Relaxed structures: Ia-3 Sc2O3(110) on R-3m B(11-20)

1 cell of Sc2O3(110) on 2 of B(11-20), with [1-11] along [1-100]; the film is strained by +3.8% and −0.5% in the plane and −1.1% along its normal. The learned potential PET-MAD placed the film on the substrate, for up to three pairs of terminations. DFT then relaxed up to 6 Å on each side of the interface, with the rest of the substrate held and the rest of the film rigid, and the same atoms of each slab alone.

The interface (168 B, 72 O and 48 Sc atoms), relaxed in r2SCAN+rVV10:
288
Lattice="-4.7586 7.0191 0 -5.3161 -7.0191 0 0 0 50.4" pbc="T T F"
B -4.481 -3.979 6.628
B -5.868 -3.052 6.621
B -4.202 3.04 6.628
B -5.589 3.967 6.621
B -5.87 -4.605 7.146
B -4.484 -2.427 7.149
B -5.591 2.414 7.146
B -4.206 4.593 7.149
B -3.462 -3.578 7.942
B -6.886 -3.448 7.94
B -3.183 3.441 7.942
B -6.607 3.571 7.94
B -4.399 -5.178 7.977
B -5.95 -1.849 7.973
B -4.12 1.841 7.977
B -5.671 5.17 7.973
B -5.996 -4.714 8.82
B -4.353 -2.314 8.825
B -6.804 -0.569 8.822
B -1.766 -0.569 8.822
B -8.306 0.564 8.819
B -3.268 0.564 8.819
B -5.717 2.305 8.82
B -4.074 4.705 8.825
B -4.441 -4.03 9.371
B -5.907 -2.997 9.365
B -8.39 -1.13 9.434
B -3.352 -1.13 9.434
B -6.717 1.127 9.436
B -1.68 1.127 9.436
B -4.162 2.989 9.371
B -5.628 4.022 9.365
B -6.896 -1.541 10.324
B -1.859 -1.541 10.324
B -5.875 -0.088 10.325
B -0.837 -0.088 10.325
B -9.234 0.085 10.322
B -4.197 0.085 10.322
B -8.213 1.535 10.322
B -3.176 1.535 10.322
B -8.408 -1.172 11.191
B -3.371 -1.172 11.191
B -6.703 1.17 11.194
B -1.665 1.17 11.194
B -4.457 -4.028 11.319
B -5.896 -2.991 11.319
B -4.178 2.991 11.319
B -5.617 4.028 11.319
B -6.837 -0.519 11.757
B -1.799 -0.519 11.757
B -8.275 0.519 11.757
B -3.238 0.519 11.757
B -6.019 -4.688 11.891
B -4.334 -2.331 11.891
B -5.74 2.331 11.891
B -4.055 4.688 11.891
B -4.494 -5.06 12.762
B -3.488 -3.58 12.762
B -6.866 -3.439 12.762
B -5.86 -1.959 12.762
B -4.215 1.96 12.762
B -3.209 3.44 12.762
B -6.587 3.58 12.762
B -5.581 5.06 12.762
B -6.019 -4.688 13.633
B -4.334 -2.331 13.633
B -5.74 2.331 13.633
B -4.055 4.688 13.633
B -6.837 -0.519 13.767
B -1.799 -0.519 13.767
B -8.275 0.519 13.767
B -3.238 0.519 13.767
B -4.457 -4.028 14.205
B -5.896 -2.991 14.205
B -4.178 2.991 14.205
B -5.617 4.028 14.205
B -8.399 -1.179 14.339
B -3.361 -1.179 14.339
B -6.713 1.179 14.339
B -1.676 1.179 14.339
B -6.873 -1.55 15.21
B -1.836 -1.55 15.21
B -5.867 -0.07 15.21
B -0.83 -0.07 15.21
B -9.245 0.07 15.21
B -4.208 0.07 15.21
B -8.239 1.55 15.21
B -3.202 1.55 15.21
B -8.399 -1.179 16.081
B -3.361 -1.179 16.081
B -6.713 1.179 16.081
B -1.676 1.179 16.081
B -4.457 -4.028 16.215
B -5.896 -2.991 16.215
B -4.178 2.991 16.215
B -5.617 4.028 16.215
B -6.837 -0.519 16.653
B -1.799 -0.519 16.653
B -8.275 0.519 16.653
B -3.238 0.519 16.653
B -6.019 -4.688 16.787
B -4.334 -2.331 16.787
B -5.74 2.331 16.787
B -4.055 4.688 16.787
B -4.494 -5.06 17.658
B -3.488 -3.58 17.658
B -6.866 -3.439 17.658
B -5.86 -1.959 17.658
B -4.215 1.96 17.658
B -3.209 3.44 17.658
B -6.587 3.58 17.658
B -5.581 5.06 17.658
B -6.019 -4.688 18.529
B -4.334 -2.331 18.529
B -5.74 2.331 18.529
B -4.055 4.688 18.529
B -6.837 -0.519 18.663
B -1.799 -0.519 18.663
B -8.275 0.519 18.663
B -3.238 0.519 18.663
B -4.46 -4.026 19.101
B -5.9 -2.988 19.095
B -4.183 2.994 19.102
B -5.62 4.029 19.103
B -8.398 -1.175 19.235
B -3.363 -1.176 19.236
B -6.707 1.176 19.24
B -1.673 1.172 19.228
B -6.879 -1.53 20.112
B -1.845 -1.535 20.117
B -5.87 -0.067 20.117
B -0.831 -0.067 20.11
B -9.24 0.068 20.104
B -4.207 0.067 20.104
B -8.222 1.528 20.1
B -3.194 1.535 20.097
B -4.484 -4.015 21.037
B -8.382 -1.151 20.988
B -3.353 -1.161 20.993
B -6.722 1.159 21.004
B -1.691 1.164 20.977
B -5.9 -2.976 21.078
B -4.185 3.002 21.065
B -5.601 4.031 21.118
B -6.057 -4.691 21.648
B -6.804 -0.554 21.617
B -1.761 -0.55 21.618
B -8.302 0.547 21.594
B -3.263 0.555 21.573
B -4.324 -2.319 21.664
B -5.766 2.314 21.718
B -4.034 4.713 21.664
B -4.49 -5.164 22.346
B -4.184 1.905 22.438
B -3.485 -3.594 22.488
B -6.844 -3.415 22.536
B -5.895 -1.876 22.485
B -3.195 3.451 22.502
B -5.581 5.159 22.48
B -6.557 3.603 22.59
B -6.026 -4.676 23.397
B -4.391 -2.317 23.387
B -4.035 4.731 23.395
B -5.647 2.356 23.493
B -4.495 -4.182 23.756
B -5.824 -2.977 23.935
B -4.1 2.864 23.866
B -5.484 4.092 23.946
Sc -3.035 0.519 24.199
O -3.696 -1.503 24.385
O -8.671 -1.505 24.457
O -1.352 1.609 24.552
O -6.246 1.651 24.622
O -3.992 -4.966 24.86
Sc -7.74 0.272 24.916
Sc -7.729 -3.303 25.044
Sc -2.804 -3.322 24.997
O -5.868 4.594 25.245
O -3.65 0.321 26.227
Sc -5.383 -4.796 26.356
Sc -5 -1.569 26.377
O -6.439 -0.15 26.518
O -9.094 0.341 26.608
Sc -5.05 1.759 26.593
O -3.916 3.502 26.566
Sc -4.605 5.443 26.607
O -3.862 -3.31 26.729
O -6.534 -3.042 26.778
O -1.418 -1.488 27.882
O -1.224 1.669 27.979
O -6.671 2.122 28.072
Sc -2.606 3.403 28.115
Sc -7.682 0.199 28.2
Sc -2.719 0.166 28.193
O -8.755 -1.683 28.362
Sc -2.799 -3.035 28.49
O -4.146 -1.353 28.459
O -3.982 1.767 28.538
Sc -4.97 5.7 29.698
O -6.862 -3.234 29.766
O -6.317 -0.066 29.772
Sc -5.753 -5.069 29.933
O -9.03 0.507 29.854
Sc -5.487 1.932 29.946
O -4.138 -3.652 30.018
O -1.677 0.134 30.104
O -6.14 3.96 30.118
Sc -5.28 -1.827 30.181
O -3.918 2.066 31.344
Sc -7.718 -0.052 31.42
O -3.873 5.306 31.417
O -3.726 -1.378 31.572
Sc -2.813 -3.311 31.66
O -6.659 1.774 31.75
Sc -2.534 3.708 31.661
O -6.513 -4.909 31.905
Sc -2.665 0.449 31.9
O -6.465 -1.67 31.978
Sc -5.105 2.225 33.14
O -4.243 -3.564 33.204
O -8.709 0.264 33.216
O -6.244 4.048 33.303
Sc -4.894 -1.534 33.375
Sc -4.628 5.467 33.389
O -1.354 -0.11 33.467
O -4.069 0.462 33.548
Sc -5.416 -5.303 33.623
O -3.521 3.63 33.556
O -6.447 -1.473 34.781
O -6.257 1.76 34.842
Sc -2.838 -3.577 34.85
O -1.621 2.108 35.039
Sc -7.709 0.199 35.101
Sc -2.674 0.199 35.102
O -3.725 -1.711 35.166
O -4.215 -5.151 35.423
Sc -7.823 -3.044 35.352
O -3.847 5.657 35.362
Sc -5.248 -1.319 36.58
O -6.583 3.785 36.648
O -1.279 -0.066 36.654
O -3.992 0.507 36.736
Sc -5.766 -5.088 36.828
Sc -5.475 1.95 36.815
O -3.86 3.367 36.9
O -6.418 -3.059 37.001
O -6.714 0.134 36.987
Sc -5.001 5.192 37.063
O -4.197 -4.954 38.226
O -4.151 -1.713 38.3
Sc -2.681 -0.052 38.303
Sc -2.812 -3.311 38.543
O -8.764 -1.378 38.455
Sc -2.534 3.708 38.543
O -1.621 1.774 38.632
Sc -7.702 0.449 38.783
O -6.234 2.111 38.788
O -1.428 -1.67 38.86
Sc -5.365 -4.79 39.995
O -3.691 0.291 40.074
O -3.986 3.441 40.066
O -6.522 -2.96 40.17
Sc -4.919 -1.549 40.216
Sc -4.614 5.506 40.227
O -6.396 -0.111 40.336
O -3.784 -3.379 40.43
O -9.105 0.46 40.416
Sc -5.156 1.69 40.449
O -1.444 -1.432 41.642
O -1.288 1.757 41.613
Sc -2.604 3.459 41.708
O -6.714 2.073 41.905
O -8.788 -1.723 42.006
Sc -2.708 0.213 42.009
Sc -7.765 0.138 42.086
O -4.162 -1.36 42.185
Sc -2.824 -3.065 42.306
O -3.981 1.882 42.344
Sc -5.109 5.762 43.341
O -6.878 -3.256 43.446
O -9.176 0.457 43.446
Sc -5.776 -5.119 43.46
Sc -5.572 1.94 43.51
O -4.261 -3.599 43.628
Sc -5.45 -1.936 43.623
O -6.221 -0.026 43.623
O -1.711 0.227 43.785
O -5.924 3.902 43.78

The strained slab of Ia-3 Sc2O3(110) alone (72 O and 48 Sc atoms), relaxed in r2SCAN+rVV10:
120
Lattice="-4.7586 7.0191 0 -5.3161 -7.0191 0 0 0 33.6" pbc="T T F"
O -4.154 -4.903 7.17
O -4.092 -1.617 7.249
O -8.412 -1.393 7.402
Sc -2.675 -0.157 7.438
O -1.826 1.776 7.455
Sc -2.907 -3.348 7.588
Sc -2.562 3.716 7.61
O -1.448 -1.629 7.754
Sc -7.772 0.526 7.759
O -6.332 2.12 7.756
Sc -5.468 -4.847 8.744
O -3.987 3.466 8.946
O -6.542 -3.013 9.039
Sc -4.619 5.495 9.04
Sc -4.936 -1.533 9.139
O -3.698 0.267 9.064
O -6.412 -0.102 9.286
O -9.149 0.463 9.279
O -3.863 -3.374 9.355
Sc -5.226 1.715 9.373
O -1.414 -1.46 10.533
O -1.251 1.758 10.594
Sc -2.591 3.421 10.658
O -6.705 2.111 10.819
O -8.771 -1.705 10.905
Sc -7.737 0.189 10.881
Sc -2.687 0.204 10.905
Sc -2.805 -3.029 11.125
O -4.137 -1.358 11.145
O -3.958 1.909 11.192
Sc -4.984 5.702 12.331
O -6.877 -3.231 12.399
O -6.332 -0.063 12.405
O -9.045 0.509 12.487
Sc -5.768 -5.067 12.566
Sc -5.502 1.934 12.579
O -4.153 -3.649 12.651
O -1.691 0.137 12.738
Sc -5.295 -1.824 12.814
O -6.155 3.963 12.752
O -3.933 2.068 13.977
Sc -7.733 -0.049 14.054
O -3.887 5.308 14.05
O -3.741 -1.375 14.206
Sc -2.828 -3.309 14.293
Sc -2.549 3.711 14.294
O -6.674 1.776 14.383
O -6.527 -4.906 14.539
Sc -2.68 0.452 14.534
O -6.48 -1.668 14.611
O -4.258 -3.561 15.838
O -8.723 0.266 15.849
Sc -5.12 2.227 15.773
O -6.259 4.05 15.936
Sc -4.909 -1.531 16.009
Sc -4.643 5.469 16.022
O -1.369 -0.107 16.1
O -4.084 0.465 16.182
O -3.536 3.633 16.189
Sc -5.431 -5.3 16.257
O -6.462 -1.47 17.414
Sc -2.853 -3.575 17.483
O -6.272 1.763 17.475
Sc -7.724 0.202 17.734
Sc -2.689 0.202 17.735
O -1.636 2.111 17.672
O -3.74 -1.708 17.799
Sc -7.838 -3.042 17.985
O -3.862 5.659 17.995
O -4.23 -5.149 18.057
Sc -5.263 -1.317 19.214
O -1.294 -0.063 19.288
O -6.598 3.788 19.282
O -4.007 0.509 19.37
Sc -5.49 1.953 19.448
Sc -5.781 -5.085 19.462
O -3.874 3.37 19.534
O -6.433 -3.056 19.634
O -6.729 0.137 19.62
Sc -5.016 5.195 19.697
O -4.212 -4.951 20.86
O -4.166 -1.711 20.933
Sc -2.696 -0.049 20.936
O -8.778 -1.375 21.088
Sc -2.827 -3.308 21.177
Sc -2.549 3.711 21.176
O -1.636 1.776 21.265
Sc -7.717 0.452 21.416
O -6.249 2.113 21.421
O -1.443 -1.668 21.493
Sc -5.379 -4.787 22.628
O -3.706 0.294 22.707
O -4.001 3.444 22.7
O -6.537 -2.957 22.803
Sc -4.934 -1.546 22.85
Sc -4.628 5.509 22.861
O -6.411 -0.108 22.97
O -9.12 0.462 23.049
O -3.799 -3.377 23.064
Sc -5.17 1.692 23.082
O -1.303 1.76 24.247
O -1.459 -1.429 24.275
Sc -2.619 3.462 24.341
O -6.729 2.076 24.538
O -8.803 -1.72 24.639
Sc -2.723 0.215 24.642
Sc -7.78 0.141 24.72
O -4.177 -1.357 24.818
Sc -2.839 -3.062 24.939
O -3.996 1.884 24.978
Sc -5.124 5.765 25.974
Sc -5.791 -5.116 26.093
O -6.893 -3.253 26.079
O -9.191 0.46 26.08
Sc -5.587 1.942 26.144
O -4.275 -3.597 26.261
Sc -5.465 -1.934 26.256
O -6.236 -0.023 26.256
O -1.726 0.23 26.419
O -5.939 3.905 26.413

The interface (168 B, 72 O and 48 Sc atoms), relaxed in r2SCAN+rVV10:
288
Lattice="-4.7586 7.0191 0 -5.3161 -7.0191 0 0 0 50.4" pbc="T T F"
B -4.481 -3.979 6.536
B -5.868 -3.052 6.529
B -4.202 3.04 6.536
B -5.589 3.967 6.529
B -5.87 -4.605 7.055
B -4.484 -2.427 7.058
B -5.591 2.414 7.055
B -4.206 4.593 7.058
B -6.886 -3.448 7.848
B -6.607 3.571 7.848
B -4.399 -5.178 7.885
B -3.462 -3.578 7.85
B -5.95 -1.849 7.881
B -4.12 1.841 7.885
B -3.183 3.441 7.85
B -5.671 5.17 7.881
B -5.996 -4.714 8.729
B -4.353 -2.314 8.733
B -6.804 -0.569 8.73
B -1.766 -0.569 8.73
B -8.306 0.564 8.727
B -3.268 0.564 8.727
B -5.717 2.305 8.729
B -4.074 4.705 8.733
B -4.441 -4.03 9.279
B -5.907 -2.997 9.273
B -8.39 -1.13 9.342
B -3.352 -1.13 9.342
B -6.717 1.127 9.344
B -1.68 1.127 9.344
B -4.162 2.989 9.279
B -5.628 4.022 9.273
B -6.896 -1.541 10.232
B -1.859 -1.541 10.232
B -5.875 -0.088 10.234
B -0.837 -0.088 10.234
B -9.234 0.085 10.23
B -4.197 0.085 10.23
B -8.213 1.535 10.23
B -3.176 1.535 10.23
B -8.408 -1.172 11.099
B -3.371 -1.172 11.099
B -6.703 1.17 11.102
B -1.665 1.17 11.102
B -4.457 -4.028 11.227
B -5.896 -2.991 11.227
B -4.178 2.991 11.227
B -5.617 4.028 11.227
B -6.837 -0.519 11.665
B -1.799 -0.519 11.665
B -8.275 0.519 11.665
B -3.238 0.519 11.665
B -6.019 -4.688 11.799
B -4.334 -2.331 11.799
B -5.74 2.331 11.799
B -4.055 4.688 11.799
B -4.494 -5.06 12.67
B -3.488 -3.58 12.67
B -6.866 -3.439 12.67
B -5.86 -1.959 12.67
B -4.215 1.96 12.67
B -3.209 3.44 12.67
B -6.587 3.58 12.67
B -5.581 5.06 12.67
B -6.019 -4.688 13.541
B -4.334 -2.331 13.541
B -5.74 2.331 13.541
B -4.055 4.688 13.541
B -6.837 -0.519 13.675
B -1.799 -0.519 13.675
B -8.275 0.519 13.675
B -3.238 0.519 13.675
B -4.457 -4.028 14.113
B -5.896 -2.991 14.113
B -4.178 2.991 14.113
B -5.617 4.028 14.113
B -8.399 -1.179 14.247
B -3.361 -1.179 14.247
B -6.713 1.179 14.247
B -1.676 1.179 14.247
B -6.873 -1.55 15.118
B -1.836 -1.55 15.118
B -5.867 -0.07 15.118
B -0.83 -0.07 15.118
B -9.245 0.07 15.118
B -4.208 0.07 15.118
B -8.239 1.55 15.118
B -3.202 1.55 15.118
B -8.399 -1.179 15.989
B -3.361 -1.179 15.989
B -6.713 1.179 15.989
B -1.676 1.179 15.989
B -4.457 -4.028 16.123
B -5.896 -2.991 16.123
B -4.178 2.991 16.123
B -5.617 4.028 16.123
B -6.837 -0.519 16.561
B -1.799 -0.519 16.561
B -8.275 0.519 16.561
B -3.238 0.519 16.561
B -6.019 -4.688 16.695
B -4.334 -2.331 16.695
B -5.74 2.331 16.695
B -4.055 4.688 16.695
B -4.494 -5.06 17.566
B -3.488 -3.58 17.566
B -6.866 -3.439 17.566
B -5.86 -1.959 17.566
B -4.215 1.96 17.566
B -3.209 3.44 17.566
B -6.587 3.58 17.566
B -5.581 5.06 17.566
B -6.019 -4.688 18.437
B -4.334 -2.331 18.437
B -5.74 2.331 18.437
B -4.055 4.688 18.437
B -6.837 -0.519 18.571
B -1.799 -0.519 18.571
B -8.275 0.519 18.571
B -3.238 0.519 18.571
B -4.455 -4.03 19.007
B -5.895 -2.992 19.011
B -4.174 2.989 19.005
B -5.615 4.02 19.017
B -8.4 -1.175 19.138
B -3.369 -1.17 19.133
B -1.675 1.176 19.143
B -6.706 1.174 19.153
B -6.883 -1.54 20.004
B -1.854 -1.537 19.992
B -5.871 -0.08 20.016
B -0.828 -0.07 20.004
B -9.234 0.066 20.018
B -4.207 0.062 20.025
B -8.221 1.526 20.027
B -3.194 1.535 20.03
B -8.384 -1.166 20.89
B -3.355 -1.184 20.886
B -6.71 1.137 20.917
B -1.683 1.158 20.893
B -4.459 -4.06 20.989
B -5.869 -3.017 20.975
B -4.157 2.968 21.048
B -5.6 3.982 20.968
B -6.804 -0.569 21.507
B -1.773 -0.562 21.465
B -8.299 0.538 21.522
B -3.259 0.546 21.517
B -6.032 -4.705 21.571
B -4.295 -2.357 21.584
B -5.725 2.285 21.615
B -4.034 4.695 21.567
B -5.861 -1.874 22.296
B -5.633 5.133 22.271
B -4.461 -5.181 22.377
B -6.845 -3.428 22.443
B -6.605 3.544 22.417
B -3.515 -3.641 22.464
B -4.16 1.891 22.469
B -3.212 3.466 22.516
B -5.971 -4.825 23.281
B -5.691 2.281 23.338
B -4.149 4.77 23.284
B -4.288 -2.344 23.371
B -5.84 -2.798 23.744
B -5.681 4.234 23.72
B -4.522 -4.145 23.863
B -4.284 3.11 23.889
Sc -2.595 -0.482 23.967
O -1.454 1.338 24.17
O -8.98 -1.431 24.332
O -6.33 1.432 24.339
Sc -7.521 -0.23 24.782
O -6.452 -2.086 24.866
O -6.223 4.971 24.886
Sc -7.359 -3.928 25.001
Sc -7.358 3.207 24.979
O -3.964 2.993 25.324
O -3.52 -0.191 25.912
Sc -4.893 -1.764 26.241
Sc -4.971 1.39 26.282
O -9.008 -0.028 26.415
Sc -4.632 5.098 26.353
O -3.862 -3.462 26.47
O -6.294 -0.177 26.618
Sc -4.984 -5.157 26.742
O -6.488 -3.791 26.749
O -6.13 2.93 26.691
O -3.28 4.804 27.929
O -3.86 1.638 27.993
O -5.981 5.392 27.98
Sc -2.586 -3.366 28.056
Sc -2.718 -0.14 28.12
Sc -7.768 -0.204 28.153
O -4.035 -1.767 28.276
O -1.121 1.188 28.343
O -8.44 1.806 28.373
Sc -2.251 3.019 28.441
O -6.202 -0.044 29.564
O -6.157 3.196 29.637
Sc -4.686 4.858 29.64
O -6.01 -3.487 29.792
Sc -5.097 -5.421 29.88
Sc -4.818 1.598 29.881
O -8.943 -0.336 29.969
Sc -4.949 -1.661 30.12
O -3.481 0.001 30.125
O -3.433 3.239 30.197
Sc -7.389 0.115 31.36
O -1.211 1.345 31.424
O -5.677 5.173 31.436
O -8.528 1.938 31.522
Sc -7.178 -3.644 31.595
Sc -6.912 3.357 31.609
O -3.638 -2.22 31.687
O -6.354 -1.648 31.768
Sc -2.384 -0.394 31.843
O -5.806 1.521 31.775
O -3.415 3.437 33.001
Sc -5.123 -5.687 33.07
O -8.541 -0.35 33.062
Sc -4.958 -1.911 33.322
O -3.906 -0.002 33.258
Sc -4.677 5.108 33.321
O -6.009 -3.821 33.386
O -1.183 -0.242 33.643
Sc -4.791 1.865 33.572
O -6.131 3.547 33.582
Sc -7.532 -3.429 34.8
O -4.109 -5.344 34.868
O -3.563 -2.176 34.874
O -6.276 -1.603 34.956
Sc -7.759 -0.16 35.035
Sc -2.734 -0.178 35.048
O -6.144 1.258 35.12
O -3.387 1.851 35.221
O -3.682 5.043 35.206
Sc -7.285 3.082 35.283
O -1.165 -0.044 36.446
O -6.435 -3.823 36.519
Sc -4.965 -2.161 36.523
O -5.732 3.532 36.675
Sc -5.097 -5.421 36.763
Sc -4.818 1.598 36.762
O -3.906 -0.336 36.852
O -8.518 0.001 37.008
Sc -4.67 5.359 37.002
O -3.712 -3.78 37.08
Sc -2.351 0.115 38.242
O -5.955 -1.846 38.318
O -6.248 1.345 38.307
O -3.491 1.938 38.405
Sc -7.191 -3.662 38.491
Sc -6.9 3.376 38.478
O -3.36 4.799 38.569
O -6.084 -5.499 38.658
O -1.316 -1.648 38.651
Sc -7.421 -0.394 38.726
O -3.684 -3.626 39.863
O -3.511 -0.355 39.91
Sc -4.841 1.318 39.926
Sc -4.957 -1.915 40.15
O -8.946 -0.005 40.148
O -5.701 3.198 40.236
Sc -4.668 5.119 40.169
Sc -5.046 -5.133 40.389
O -6.389 -3.471 40.463
O -6.231 -0.251 40.527
O -3.774 1.669 41.688
Sc -7.174 3.588 41.683
O -8.568 -2.172 41.771
O -1.232 -1.608 41.766
Sc -2.704 -0.177 41.91
O -3.945 -1.989 41.988
Sc -7.78 -0.194 42.02
O -1.1 1.302 42.02
O -8.412 1.84 42.109
Sc -2.172 3.14 42.308
O -6.203 -0.075 43.315
O -6.078 3.194 43.308
Sc -4.629 4.786 43.294
Sc -5.078 -5.427 43.446
Sc -4.741 1.642 43.446
O -5.822 -3.486 43.609
Sc -4.974 -1.552 43.61
O -9.296 -0.32 43.661
O -3.551 -0.091 43.789
O -3.494 3.199 43.874

The strained slab of Ia-3 Sc2O3(110) alone (72 O and 48 Sc atoms), relaxed in r2SCAN+rVV10:
120
Lattice="-4.7586 7.0191 0 -5.3161 -7.0191 0 0 0 33.6" pbc="T T F"
O -5.897 -1.973 7.176
O -6.453 1.373 7.19
Sc -2.165 0.198 7.338
O -3.353 1.856 7.329
O -1.396 -1.716 7.35
O -6.053 -5.505 7.522
Sc -7.138 -3.638 7.492
O -8.504 -2.201 7.528
Sc -6.796 3.337 7.461
Sc -7.265 -0.485 7.628
O -3.628 -3.619 8.622
Sc -4.786 1.324 8.66
O -3.449 -0.376 8.782
Sc -4.605 5.141 8.879
Sc -4.902 -1.952 8.959
O -8.897 -0.018 8.959
O -5.654 3.204 9.064
Sc -5 -5.194 9.256
O -6.166 -0.315 9.322
O -6.322 -3.496 9.351
O -8.577 -2.2 10.548
O -3.828 1.642 10.535
Sc -7.209 3.592 10.515
O -5.97 5.393 10.629
Sc -7.75 -0.226 10.736
Sc -2.688 -0.188 10.745
O -1.083 1.219 10.793
O -3.921 -2.03 10.89
O -8.379 1.837 10.899
Sc -2.241 3.051 10.968
O -6.177 -0.071 12.107
O -6.132 3.169 12.18
Sc -4.661 4.831 12.183
O -5.986 -3.514 12.335
Sc -5.072 -5.447 12.423
Sc -4.793 1.572 12.424
O -8.918 -0.363 12.512
Sc -4.924 -1.687 12.663
O -3.456 -0.026 12.668
O -3.408 3.212 12.74
Sc -7.364 0.088 13.902
O -1.186 1.319 13.967
O -5.652 5.146 13.979
Sc -7.154 -3.67 14.138
O -8.503 1.912 14.065
O -3.613 -2.246 14.23
Sc -6.887 3.331 14.152
O -6.329 -1.674 14.311
O -5.781 1.494 14.318
Sc -2.359 -0.42 14.386
O -3.391 3.41 15.544
Sc -5.098 -5.713 15.613
O -8.516 -0.376 15.605
O -3.881 -0.028 15.802
O -5.984 -3.847 15.929
Sc -4.933 -1.937 15.864
Sc -4.653 5.082 15.864
Sc -4.767 1.839 16.115
O -6.106 3.52 16.125
O -1.159 -0.269 16.186
Sc -7.508 -3.456 17.343
O -4.084 -5.37 17.411
O -3.539 -2.202 17.417
O -6.252 -1.629 17.499
Sc -7.734 -0.186 17.578
Sc -2.709 -0.205 17.591
O -6.119 1.231 17.663
O -3.657 5.017 17.749
O -3.362 1.824 17.764
Sc -7.261 3.056 17.826
O -1.14 -0.071 18.989
O -6.411 -3.85 19.062
Sc -4.94 -2.188 19.066
O -5.707 3.505 19.217
Sc -5.072 -5.447 19.306
Sc -4.794 1.572 19.305
O -3.881 -0.363 19.395
Sc -4.646 5.332 19.545
O -3.687 -3.807 19.623
O -8.493 -0.026 19.55
Sc -2.327 0.088 20.785
O -6.223 1.319 20.85
O -5.931 -1.873 20.861
O -3.466 1.912 20.948
Sc -7.166 -3.689 21.034
Sc -6.875 3.349 21.02
O -3.335 4.773 21.112
O -6.059 -5.525 21.201
O -1.291 -1.674 21.194
Sc -7.396 -0.42 21.269
O -3.66 -3.652 22.406
O -3.487 -0.382 22.453
Sc -4.816 1.292 22.469
Sc -4.933 -1.941 22.692
O -8.922 -0.031 22.691
Sc -4.643 5.092 22.712
O -5.676 3.172 22.779
Sc -5.021 -5.159 22.932
O -6.364 -3.497 23.006
O -6.206 -0.278 23.07
O -3.749 1.643 24.231
Sc -7.149 3.561 24.226
O -8.543 -2.198 24.314
O -5.965 5.385 24.309
O -3.92 -2.015 24.531
Sc -2.679 -0.203 24.453
Sc -7.755 -0.22 24.563
O -1.076 1.276 24.563
O -8.388 1.814 24.652
Sc -2.148 3.114 24.851
Sc -4.604 4.759 25.837
O -6.178 -0.101 25.858
O -6.053 3.167 25.851
Sc -5.053 -5.454 25.989
Sc -4.717 1.615 25.989
O -5.797 -3.513 26.152
Sc -4.949 -1.579 26.153
O -9.271 -0.347 26.204
O -3.527 -0.118 26.332
O -3.469 3.173 26.417
